Relaxed crystal structures

Ca2CrWO6 (P21/c), relaxed in HSE06:
{"group": "P2_1/c", "cell": {"a": 5.366, "b": 5.459, "c": 9.327, "beta": 124.29}, "sites": [["Ca", "4e", 0.2378, 0.0452, 0.7459], ["Cr", "2a", 0, 0, 0], ["W", "2d", 0.5, 0, 0.5], ["O", "4e", 0.1619, 0.2092, 0.4569], ["O", "4e", 0.2608, 0.716, 0.4602], ["O", "4e", 0.3275, 0.0221, 0.2483]]}

Ca2CrWO6 (P21/c), relaxed in r2SCAN+U:
{"group": "P2_1/c", "cell": {"a": 5.365, "b": 5.49, "c": 9.439, "beta": 125.08}, "sites": [["Ca", "4e", 0.2437, 0.0477, 0.7511], ["Cr", "2a", 0, 0, 0], ["W", "2d", 0.5, 0, 0.5], ["O", "4e", 0.1723, 0.2, 0.4616], ["O", "4e", 0.2488, 0.7035, 0.4542], ["O", "4e", 0.3319, 0.0238, 0.2492]]}
